Relaxed structures from a DFT study of these cases:
- an O vacancy near the interface of amorphous HfO2 on amorphous InGaZn4O7
- an O vacancy with added 2 F near the interface of amorphous HfO2 on amorphous InGaZn4O7

They can include metastable forms and reference structures, such as a clean host or a free molecule. Learned potentials proposed many of the starting structures, and made any amorphous part.

A periodic cell (F2Ga11Hf40In11O156Zn44), relaxed in r2SCAN:
264
Lattice="11 0 0 0 11 0 0 0 26.5684" pbc="T T T"
O 4.386 8.607 0.152
O 10.941 7.11 0.557
O 2.943 6.472 0.671
In 1.453 2.512 0.843
O 6.771 8.964 0.916
O 9.71 9.491 0.87
Zn 7.333 7.103 1.112
Zn 0.149 10.778 1.053
O 6.167 5.546 1.315
Zn 5.896 1.786 1.424
O 1.279 4.474 1.476
Zn 2.852 8.361 1.458
O 1.856 9.96 1.486
O 5.161 10.973 1.523
In 7.985 10.509 1.583
O 10.846 1.569 2.022
Zn 4.424 6.022 1.975
Zn 3.318 0.058 2.151
Zn 10.16 7.929 2.175
O 7.792 1.442 2.308
O 2.615 1.857 2.47
Zn 5.53 9.143 2.501
O 5.393 3.239 2.572
O 8.894 4.129 2.672
Zn 6.918 4.364 2.693
Ga 9.29 2.364 2.769
O 8.417 7.261 2.782
O 4.234 7.805 2.886
Zn 1.471 5.192 3.208
O 3.449 5.425 3.614
O 0.111 6.522 3.647
O 7.04 9.963 3.576
Zn 0.976 1.845 3.709
In 3.727 3.217 3.724
O 10.243 9.19 3.906
O 3.985 10.598 4.011
In 9.038 5.718 4.114
Zn 5.787 0.247 4.377
O 1.711 3.534 4.424
Zn 8.199 8.695 4.441
O 9.947 1.889 4.511
O 7.085 4.895 4.615
Ga 3.61 7.054 4.612
O 2.183 8.371 4.566
Zn 10.121 10.953 4.72
Ga 0.396 7.976 4.758
O 5.025 2.074 5.023
O 1.258 0.306 5.088
Ga 2.732 10.046 5.165
Zn 6.36 3.377 5.466
O 8.262 7.215 5.667
O 5.04 7.398 5.723
Zn 1.044 4.713 5.885
O 10.041 4.984 5.857
Zn 9.555 3.087 6.093
Zn 6.522 6.161 6.089
O 8.885 10.414 6.116
O 2.376 6.118 6.244
O 6.008 10.864 6.385
Ga 1.169 1.371 6.629
O 0.081 7.959 6.564
O 7.764 2.445 6.728
Zn 5.36 9.004 6.75
Zn 4.66 1.315 6.751
Ga 7.685 0.53 6.945
O 0.458 3.023 6.889
O 5.351 4.533 6.86
O 3.295 9.513 6.88
In 9.456 6.603 7.316
O 2.838 1.15 7.389
Zn 10.208 9.591 7.363
Zn 3.716 5.34 7.46
Zn 1.972 7.679 7.548
O 0.071 0.342 7.701
O 7.624 5.56 7.974
In 6.572 3.684 8.404
O 6.345 8.375 8.362
O 5.216 2.051 8.473
Ga 2.662 10.478 8.457
Zn 0.659 3.961 8.65
O 10.713 5.646 8.714
O 7.695 0.317 8.767
O 2.617 4.175 8.838
O 3.467 6.925 8.832
O 9.404 8.434 8.759
O 1.433 9.127 8.813
Zn 3.294 2.377 9.184
Ga 0.24 0.972 9.43
Zn 4.624 8.363 9.461
Zn 5.722 0.595 9.607
In 6.741 6.48 9.626
O 4.198 10.267 9.582
O 2.039 0.782 9.822
O 10.758 2.67 9.759
In 7.706 9.384 9.778
O 5.323 4.93 10.015
In 10.939 9.001 10.31
O 7.324 3.157 10.388
In 3.259 5.504 10.426
Ga 10.28 5.983 10.449
O 10.099 10.945 10.406
Zn 8.25 1.398 10.462
O 8.435 6.134 10.875
O 6.023 8.004 10.877
O 4.056 2.116 11.003
O 6.848 0.049 11.102
O 0.516 7.185 11.081
Zn 5.53 3.4 11.334
O 8.861 8.948 11.526
In 3.351 10.988 11.511
Zn 8.478 4.227 11.623
Zn 10.947 2.743 11.692
O 10.457 4.627 11.688
O 1.586 9.829 11.916
O 2.273 4.546 12.057
O 3.639 6.846 12.055
O 9.188 1.927 12.157
Zn 2.056 7.989 12.178
Zn 9.525 10.711 12.271
Zn 2.756 2.63 12.422
Zn 8.271 7.39 12.54
Ga 5.105 7.814 12.591
O 4.624 9.615 12.58
Zn 6.462 10.302 12.778
O 1.014 1.808 12.98
Zn 0.589 5.455 13.063
O 5.069 3.954 13.178
O 3.889 0.935 13.398
O 6.51 6.893 13.366
O 8.236 4.172 13.57
Zn 3.397 5.055 13.649
F 8.14 0.389 13.698
Zn 1.081 10.814 13.709
O 1.414 7.107 13.772
Ga 8.581 2.364 13.88
O 9.495 6.721 13.903
O 10.248 9.917 13.892
Zn 6.476 4.992 13.951
F 6.653 2.128 14.211
Zn 10.782 8.089 14.327
O 7.023 9.34 14.322
O 2.842 3.138 14.425
O 10.953 4.393 14.63
Zn 4.112 10.229 14.568
O 4.496 8.078 14.705
Hf 4.673 2.289 14.754
O 2.245 9.655 14.861
Hf 0.938 2.64 15.019
O 9.725 1.953 15.263
Hf 9.26 5.291 15.343
Hf 2.575 7.66 15.449
Hf 8.695 10.136 15.351
O 3.043 5.69 15.465
Hf 6.429 7.741 15.539
O 1.095 0.766 15.56
O 7.195 5.837 15.613
O 4.806 0.664 15.993
O 5.004 3.772 16.102
O 8.448 8.256 16.143
O 0.647 7.918 16.174
O 8.183 3.805 16.289
O 7.653 0.49 16.431
O 10.239 9.972 16.597
O 1.748 3.267 16.808
Hf 1.318 10.238 16.867
O 5.888 9.078 17.009
O 5.324 6.544 17.052
Hf 8.784 2.095 17.215
Hf 3.314 4.598 17.176
O 9.809 6.007 17.161
O 2.898 8.757 17.204
Hf 6.573 4.701 17.4
Hf 10.098 8.006 17.485
Hf 5.898 0.044 17.637
O 1.941 0.664 18.088
O 10.241 3.495 18.124
Hf 4.453 7.916 18.217
O 10.179 1.007 18.286
O 7.244 2.832 18.326
O 2.935 6.221 18.338
Hf 0.905 2.269 18.536
O 4.859 4.257 18.535
O 0.306 9.386 18.658
O 7.651 5.798 18.759
O 8.74 8.645 18.922
O 4.741 9.893 18.936
O 7.512 0.257 18.951
O 5.101 1.478 19.203
O 2.308 3.787 19.208
Hf 9.537 5.095 19.202
O 0.28 6.846 19.344
Hf 9.374 10.581 19.553
O 5.622 7.42 19.848
Hf 4.182 3.212 20.109
Hf 1.827 5.656 20.105
Hf 7.193 1.966 20.287
Hf 7.649 7.681 20.309
O 8.617 3.628 20.401
Hf 1.057 8.748 20.383
O 0.621 1.98 20.541
Hf 4.348 10.955 20.54
O 2.749 7.553 20.629
O 2.388 10.287 20.56
O 8.97 1.105 20.819
O 10.927 4.66 20.75
O 8.967 6.391 20.948
O 5.896 3.383 21.119
O 10.871 10.325 21.061
O 3.322 1.641 21.185
O 3.561 4.976 21.202
O 8.344 9.501 21.286
O 6.163 0.492 21.409
Hf 9.987 2.719 21.578
Hf 4.678 7.364 21.685
Hf 1.573 0.687 21.848
O 4.695 9.432 21.888
O 10.945 7.969 22.075
O 6.696 7.976 22.176
O 1.398 5.925 22.325
Hf 10.21 5.877 22.479
O 5.741 5.862 22.646
O 7.864 2.511 22.686
Hf 6.573 10.032 22.723
Hf 9.869 9.85 22.85
O 10.825 1.13 22.953
O 1.734 3.245 22.966
Hf 6.547 4.047 22.974
O 1.64 9.705 23.014
O 10.296 3.92 23.212
Hf 2.955 4.667 23.157
O 8.271 5.469 23.449
O 3.56 7.269 23.376
Hf 1.528 7.697 23.473
O 4.625 3.464 23.632
O 8.269 10.867 23.565
O 2.347 0.981 23.792
O 8.826 8.247 23.788
Hf 7.097 7.059 24.101
O 5.717 0.574 24.224
Hf 0.535 2.453 24.486
O 10.951 6.702 24.49
O 6.035 8.87 24.515
Hf 7.755 1.494 24.659
O 10.773 9.656 24.738
Hf 4.054 1.87 24.853
Zn 9.135 4.125 24.91
O 2.455 5.665 24.874
O 7.176 3.564 24.979
Hf 1.832 10.416 25.014
O 9.54 2.078 25.12
O 5.585 6.098 25.26
O 2.136 8.397 25.297
Hf 3.903 7.154 25.486
O 2.394 2.898 25.588
Hf 9.838 8.086 25.647
O 10.983 4.09 25.748
O 3.657 0.011 25.767
O 8.177 6.987 25.917
O 0.809 0.869 26.055
Hf 5.552 10.17 26.066
O 7.274 0.379 26.32
Zn 5.898 4.388 26.27
O 5.103 2.588 26.376
Hf 1.081 5.638 26.408

A periodic cell (F2Ga11Hf40In11O156Zn44), relaxed in r2SCAN:
264
Lattice="11 0 0 0 11 0 0 0 26.5684" pbc="T T T"
O 4.385 8.612 0.152
O 10.941 7.112 0.556
O 2.943 6.475 0.669
In 1.45 2.513 0.846
O 6.771 8.966 0.911
O 9.707 9.493 0.867
Zn 7.33 7.104 1.108
Zn 0.146 10.78 1.052
O 6.165 5.548 1.315
Zn 5.894 1.789 1.426
O 1.278 4.476 1.476
Zn 2.848 8.362 1.456
O 1.854 9.962 1.479
O 5.16 10.975 1.524
In 7.982 10.512 1.582
O 10.843 1.569 2.023
Zn 4.42 6.02 1.974
Zn 3.316 0.058 2.149
Zn 10.155 7.928 2.172
O 7.788 1.442 2.309
O 2.609 1.855 2.474
Zn 5.528 9.139 2.493
O 5.389 3.241 2.573
O 8.89 4.13 2.667
Zn 6.914 4.365 2.692
Ga 9.287 2.366 2.766
O 8.413 7.261 2.779
O 4.23 7.805 2.883
Zn 1.466 5.191 3.209
O 3.445 5.424 3.611
O 0.105 6.52 3.644
O 7.034 9.96 3.572
Zn 0.971 1.842 3.716
In 3.721 3.216 3.724
O 10.239 9.188 3.9
O 3.974 10.598 4.011
In 9.034 5.716 4.112
Zn 5.78 0.241 4.372
O 1.705 3.534 4.422
Zn 8.191 8.69 4.435
O 9.941 1.889 4.508
O 7.084 4.889 4.616
Ga 3.608 7.051 4.608
O 2.179 8.367 4.565
Zn 10.109 10.952 4.706
Ga 0.391 7.974 4.753
O 5.017 2.067 5.019
O 1.242 0.298 5.097
Ga 2.724 10.043 5.165
Zn 6.351 3.37 5.457
O 8.262 7.212 5.662
O 5.039 7.389 5.717
Zn 1.038 4.705 5.885
O 10.037 4.978 5.855
Zn 9.545 3.083 6.092
Zn 6.52 6.153 6.093
O 8.875 10.414 6.103
O 2.371 6.11 6.241
O 6.001 10.857 6.38
Ga 1.146 1.356 6.644
O 0.076 7.957 6.559
Zn 4.645 1.304 6.743
O 7.754 2.436 6.724
Zn 5.359 8.997 6.74
Ga 7.675 0.523 6.946
O 0.445 3.014 6.889
O 5.34 4.52 6.855
O 3.297 9.506 6.875
In 9.451 6.595 7.312
Zn 10.193 9.589 7.341
O 2.822 1.138 7.386
Zn 3.709 5.33 7.46
Zn 1.974 7.675 7.535
O 0.043 0.338 7.725
O 7.614 5.553 7.957
O 6.34 8.356 8.349
In 6.563 3.664 8.391
O 5.198 2.033 8.465
Ga 2.671 10.473 8.455
Zn 0.653 3.956 8.647
O 10.7 5.639 8.716
O 9.398 8.436 8.742
O 7.692 0.3 8.767
O 2.61 4.168 8.839
O 3.458 6.918 8.826
O 1.438 9.124 8.798
Zn 3.29 2.372 9.187
Zn 4.624 8.351 9.447
Ga 0.235 0.962 9.454
Zn 5.729 0.593 9.608
In 6.741 6.45 9.626
O 4.204 10.258 9.579
O 2.038 0.769 9.824
O 10.77 2.666 9.768
In 7.687 9.363 9.767
O 5.306 4.925 10.012
In 10.94 8.983 10.268
O 7.293 3.133 10.352
In 3.251 5.504 10.425
Zn 8.249 1.383 10.49
Ga 10.281 5.97 10.457
O 10.091 10.947 10.454
O 8.428 6.077 10.875
O 6.027 7.987 10.862
O 4.055 2.106 11.005
O 6.858 0.028 11.105
O 0.526 7.183 11.062
Zn 5.531 3.397 11.329
O 8.864 8.868 11.489
In 3.352 10.981 11.508
Zn 8.501 4.158 11.634
Zn 10.964 2.75 11.699
O 10.488 4.639 11.704
O 1.586 9.828 11.915
O 9.13 2.112 12.124
O 2.29 4.538 12.064
O 3.639 6.848 12.056
Zn 2.05 7.988 12.179
Zn 9.542 10.55 12.268
Zn 2.762 2.622 12.427
Zn 8.272 7.328 12.527
Ga 5.111 7.818 12.571
O 4.626 9.611 12.569
Zn 6.442 10.34 12.799
O 1.014 1.802 12.985
Zn 0.609 5.45 13.077
O 5.085 3.95 13.181
O 3.904 0.926 13.402
O 6.507 6.916 13.379
F 8.246 0.386 13.622
O 8.225 4.206 13.607
Zn 3.411 5.054 13.646
Zn 1.092 10.812 13.71
O 1.424 7.104 13.779
Ga 8.583 2.391 13.888
O 9.496 6.719 13.91
O 10.275 9.888 13.911
Zn 6.468 5.011 13.97
F 6.664 2.07 14.167
O 7.011 9.395 14.342
O 2.852 3.128 14.428
Zn 10.79 8.066 14.352
O 10.958 4.394 14.641
Zn 4.115 10.227 14.576
O 4.497 8.101 14.722
Hf 4.688 2.291 14.751
O 2.247 9.657 14.869
Hf 0.944 2.641 15.022
O 9.723 1.957 15.267
Hf 9.258 5.291 15.345
Hf 8.705 10.162 15.349
O 3.056 5.693 15.458
Hf 2.583 7.663 15.458
Hf 6.432 7.765 15.546
O 1.094 0.767 15.562
O 7.199 5.861 15.629
O 4.809 0.676 16.001
O 5.019 3.778 16.096
O 8.451 8.28 16.134
O 0.654 7.92 16.189
O 8.176 3.811 16.298
O 7.651 0.511 16.42
O 10.239 9.984 16.605
O 1.754 3.271 16.808
Hf 1.32 10.244 16.872
O 5.894 9.089 17.022
O 5.322 6.559 17.055
Hf 8.78 2.104 17.227
Hf 3.319 4.602 17.171
O 9.8 6.019 17.168
O 2.9 8.768 17.213
Hf 6.576 4.717 17.407
Hf 10.094 8.017 17.486
Hf 5.9 0.056 17.641
O 1.943 0.671 18.091
O 10.244 3.506 18.125
Hf 4.453 7.927 18.224
O 10.183 1.018 18.29
O 7.246 2.85 18.339
O 2.931 6.224 18.327
Hf 0.908 2.277 18.538
O 4.859 4.265 18.532
O 0.303 9.395 18.664
O 7.651 5.814 18.771
O 7.523 0.279 18.941
O 8.737 8.656 18.922
O 4.744 9.904 18.941
O 5.104 1.487 19.206
O 2.311 3.793 19.208
Hf 9.54 5.106 19.205
O 0.282 6.854 19.348
Hf 9.379 10.59 19.555
O 5.623 7.426 19.851
Hf 4.184 3.219 20.108
Hf 1.83 5.663 20.101
Hf 7.197 1.978 20.295
Hf 7.65 7.684 20.307
O 8.622 3.639 20.408
Hf 1.06 8.754 20.385
O 0.627 1.988 20.542
Hf 4.35 10.964 20.544
O 2.757 7.56 20.617
O 2.39 10.294 20.562
O 10.933 4.666 20.75
O 8.975 1.113 20.821
O 8.973 6.401 20.95
O 5.896 3.394 21.12
O 10.875 10.333 21.064
O 3.324 1.65 21.189
O 3.562 4.985 21.2
O 8.347 9.509 21.286
O 6.168 0.496 21.408
Hf 9.994 2.727 21.578
Hf 4.679 7.373 21.686
Hf 1.576 0.692 21.85
O 4.697 9.44 21.89
O 10.947 7.979 22.077
O 6.699 7.982 22.174
O 1.4 5.937 22.323
Hf 10.213 5.883 22.479
O 5.739 5.87 22.648
O 7.859 2.515 22.685
Hf 6.576 10.037 22.722
Hf 9.869 9.857 22.85
O 10.827 1.137 22.954
O 1.736 3.255 22.97
Hf 6.548 4.055 22.976
O 1.648 9.712 23.017
O 10.296 3.926 23.212
Hf 2.957 4.676 23.155
O 8.271 5.474 23.447
O 3.558 7.277 23.376
Hf 1.527 7.704 23.477
O 4.625 3.473 23.634
O 8.27 10.874 23.567
O 2.346 0.989 23.794
O 8.824 8.255 23.789
Hf 7.097 7.065 24.101
O 5.716 0.58 24.224
Hf 0.536 2.459 24.488
O 10.949 6.706 24.489
O 6.034 8.874 24.513
Hf 7.754 1.501 24.659
O 10.776 9.659 24.736
Hf 4.053 1.878 24.854
Zn 9.135 4.131 24.91
O 2.454 5.671 24.873
O 7.177 3.571 24.98
Hf 1.833 10.422 25.016
O 9.539 2.084 25.118
O 5.585 6.104 25.261
O 2.136 8.402 25.3
Hf 3.904 7.159 25.486
O 2.393 2.902 25.593
Hf 9.837 8.09 25.646
O 10.982 4.095 25.748
O 3.658 0.018 25.768
O 8.178 6.988 25.915
O 0.806 0.874 26.056
Hf 5.551 10.175 26.064
O 7.272 0.384 26.32
Zn 5.897 4.392 26.269
O 5.105 2.593 26.376
Hf 1.082 5.641 26.408

A periodic cell (F2Ga11Hf40In11O156Zn44, charge +1, net moment 1 μB), relaxed in r2SCAN:
264
Lattice="11 0 0 0 11 0 0 0 26.5684" pbc="T T T"
O 4.393 8.61 0.132
O 10.936 7.11 0.565
O 2.943 6.482 0.676
In 1.408 2.534 0.846
O 6.748 8.97 0.941
O 9.7 9.486 0.884
Zn 0.111 10.799 1.042
Zn 7.335 7.123 1.133
O 6.159 5.574 1.33
O 1.878 9.998 1.283
Zn 5.926 1.785 1.435
Zn 2.855 8.382 1.449
O 5.158 -0.001 1.497
O 1.27 4.494 1.484
In 7.983 10.494 1.618
O 10.816 1.573 2.018
Zn 4.412 6.038 1.994
Zn 3.303 0.081 2.1
Zn 10.15 7.924 2.189
O 7.771 1.442 2.313
O 2.587 1.862 2.46
O 5.345 3.263 2.5
Zn 5.508 9.156 2.528
O 8.863 4.135 2.673
Zn 6.887 4.369 2.707
Ga 9.267 2.373 2.779
O 8.405 7.275 2.794
O 4.2 7.824 2.881
Zn 1.456 5.208 3.218
O 3.442 5.431 3.618
O 0.094 6.536 3.647
O 7.021 9.971 3.588
Zn 0.956 1.859 3.711
In 3.705 3.224 3.712
O 10.236 9.205 3.906
O 3.962 10.606 3.966
In 9.015 5.728 4.121
Zn 5.761 0.259 4.376
O 1.696 3.546 4.418
O 9.935 1.898 4.511
O 2.164 8.389 4.549
Zn 8.193 8.729 4.489
O 7.055 4.903 4.61
Ga 3.58 7.058 4.63
Zn 10.121 10.964 4.733
Ga 0.382 7.987 4.763
O 5.017 2.095 4.997
O 1.25 0.321 5.079
Ga 2.726 10.06 5.15
Zn 6.355 3.387 5.492
O 8.245 7.218 5.674
O 5.03 7.417 5.709
Zn 1.032 4.726 5.885
O 10.028 4.993 5.855
Zn 9.548 3.097 6.102
Zn 6.502 6.174 6.094
O 8.864 10.402 6.105
O 2.373 6.135 6.228
O 5.99 10.882 6.374
Ga 1.163 1.386 6.625
O 0.069 7.963 6.566
Zn 4.652 1.341 6.74
O 7.756 2.449 6.721
Zn 5.347 9.016 6.751
Ga 7.673 0.535 6.937
O 0.452 3.038 6.885
O 5.341 4.545 6.864
O 3.289 9.532 6.863
In 9.443 6.61 7.323
O 2.832 1.164 7.377
Zn 10.203 9.6 7.367
Zn 3.703 5.349 7.463
Zn 1.955 7.686 7.554
O 0.047 0.362 7.684
O 7.614 5.565 7.977
In 6.559 3.697 8.417
O 6.336 8.383 8.356
Ga 2.659 10.489 8.447
O 5.208 2.062 8.466
Zn 0.651 3.968 8.653
O 10.71 5.656 8.712
O 7.686 0.323 8.757
O 2.61 4.185 8.835
O 3.452 6.934 8.829
O 9.396 8.439 8.758
O 1.418 9.146 8.798
Zn 3.284 2.385 9.182
Ga 0.231 0.978 9.419
Zn 4.618 8.369 9.455
Zn 5.717 0.601 9.595
In 6.738 6.489 9.63
O 4.191 10.273 9.573
O 2.031 0.791 9.808
O 10.75 2.676 9.757
In 7.701 9.393 9.774
O 5.318 4.936 10.016
In 10.934 9.009 10.307
O 7.321 3.163 10.394
In 3.253 5.51 10.425
Ga 10.28 5.99 10.449
O 10.092 10.949 10.393
Zn 8.246 1.405 10.455
O 8.434 6.143 10.876
O 6.016 8.013 10.874
O 4.05 2.12 10.998
O 6.842 0.056 11.092
O 0.517 7.194 11.075
Zn 5.525 3.402 11.335
O 8.854 8.958 11.526
In 3.351 10.995 11.503
Zn 8.477 4.238 11.62
Zn 10.947 2.746 11.69
O 10.457 4.631 11.687
O 1.586 9.839 11.914
O 2.275 4.548 12.061
O 3.634 6.85 12.055
O 9.193 1.917 12.155
Zn 2.054 7.997 12.173
Zn 9.523 10.724 12.264
Zn 2.757 2.634 12.426
Zn 8.267 7.4 12.538
Ga 5.101 7.818 12.585
O 4.62 9.621 12.581
Zn 6.464 10.299 12.766
O 1.014 1.818 12.987
Zn 0.598 5.451 13.059
O 5.07 3.954 13.181
O 3.89 0.946 13.395
O 6.503 6.894 13.363
O 8.245 4.175 13.571
Zn 3.403 5.062 13.647
F 8.126 0.395 13.698
Zn 1.079 10.825 13.707
O 1.41 7.111 13.767
Ga 8.583 2.365 13.871
Zn 6.481 4.992 13.944
O 9.486 6.731 13.907
O 10.246 9.928 13.888
F 6.66 2.144 14.227
Zn 10.78 8.097 14.31
O 7.023 9.336 14.313
O 2.847 3.146 14.438
O 10.961 4.401 14.634
Zn 4.109 10.235 14.559
O 4.491 8.079 14.706
Hf 4.676 2.291 14.752
O 2.243 9.665 14.864
Hf 0.945 2.648 15.022
O 9.723 1.96 15.26
Hf 9.266 5.295 15.339
Hf 8.689 10.139 15.341
Hf 2.568 7.663 15.438
O 3.047 5.696 15.469
Hf 6.426 7.738 15.526
O 1.091 0.774 15.569
O 7.197 5.837 15.61
O 4.805 0.664 15.991
O 5.017 3.776 16.107
O 8.439 8.262 16.146
O 0.639 7.93 16.167
O 8.194 3.818 16.304
O 7.652 0.49 16.432
O 10.228 9.984 16.597
O 1.755 3.266 16.822
Hf 1.31 10.234 16.859
O 5.88 9.075 17
O 5.333 6.535 17.056
Hf 8.795 2.093 17.2
Hf 3.324 4.594 17.168
O 9.809 6.009 17.167
O 2.889 8.743 17.206
Hf 6.577 4.705 17.397
Hf 10.082 8.011 17.465
Hf 5.897 0.034 17.624
O 1.936 0.649 18.099
O 10.25 3.494 18.13
Hf 4.453 7.915 18.206
O 10.172 1.009 18.303
O 7.245 2.818 18.315
O 2.94 6.206 18.348
Hf 0.912 2.259 18.541
O 4.867 4.248 18.541
O 0.294 9.381 18.653
O 7.661 5.806 18.787
O 8.748 8.626 18.936
O 4.741 9.885 18.936
O 7.51 0.233 18.951
O 5.103 1.47 19.209
O 2.316 3.766 19.231
Hf 9.553 5.083 19.206
O 0.29 6.833 19.368
Hf 9.373 10.57 19.556
O 5.621 7.405 19.841
Hf 4.185 3.198 20.104
Hf 1.844 5.645 20.103
Hf 7.196 1.949 20.249
Hf 7.654 7.628 20.289
O 8.616 3.609 20.404
Hf 1.056 8.727 20.363
Hf 4.356 10.94 20.544
O 0.627 1.965 20.555
O 2.753 7.546 20.639
O 2.396 10.262 20.579
O 8.959 1.09 20.832
O 10.936 4.644 20.756
O 8.964 6.357 20.995
O 5.909 3.356 21.122
O 10.879 10.311 21.066
O 3.329 1.622 21.202
O 3.593 4.989 21.198
O 8.349 9.486 21.299
O 6.176 0.48 21.408
Hf 9.988 2.701 21.577
Hf 4.688 7.348 21.67
Hf 1.577 0.661 21.849
O 4.716 9.411 21.888
O 10.966 7.958 22.073
O 6.71 7.944 22.16
O 1.411 5.913 22.331
Hf 10.247 5.862 22.487
O 5.769 5.844 22.647
O 7.903 2.514 22.744
Hf 6.618 9.996 22.677
Hf 9.899 9.81 22.854
O 10.839 1.136 22.969
O 1.801 3.254 23.015
Hf 6.542 4.019 22.954
O 1.622 9.712 23.057
O 10.341 3.906 23.209
Hf 3.002 4.7 23.159
O 3.573 7.233 23.374
O 8.279 5.39 23.54
Hf 1.548 7.697 23.468
O 4.647 3.457 23.63
O 8.296 10.828 23.581
O 2.355 0.965 23.809
O 8.862 8.186 23.763
Hf 7.108 7.052 24.098
O 5.743 0.597 24.229
Hf 0.578 2.451 24.481
O 10.98 6.69 24.5
O 6.081 8.872 24.5
Hf 7.758 1.435 24.659
Hf 4.037 1.839 24.785
O 10.763 9.652 24.768
Zn 9.149 4.081 24.875
O 2.485 5.636 24.895
O 7.134 3.503 25.028
O 9.529 2.133 25.135
Hf 1.833 10.401 25.078
O 5.597 6.095 25.255
O 2.143 8.373 25.296
Hf 3.906 7.142 25.494
O 2.468 2.854 25.641
O 0.034 4.068 25.748
Hf 9.844 8.072 25.657
O 3.688 0.019 25.752
O 8.16 7.013 25.927
O 0.78 0.893 26.036
Hf 5.574 10.158 26.062
O 7.305 0.348 26.328
O 5.218 2.618 26.338
Zn 5.92 4.447 26.296
Hf 1.093 5.652 26.412
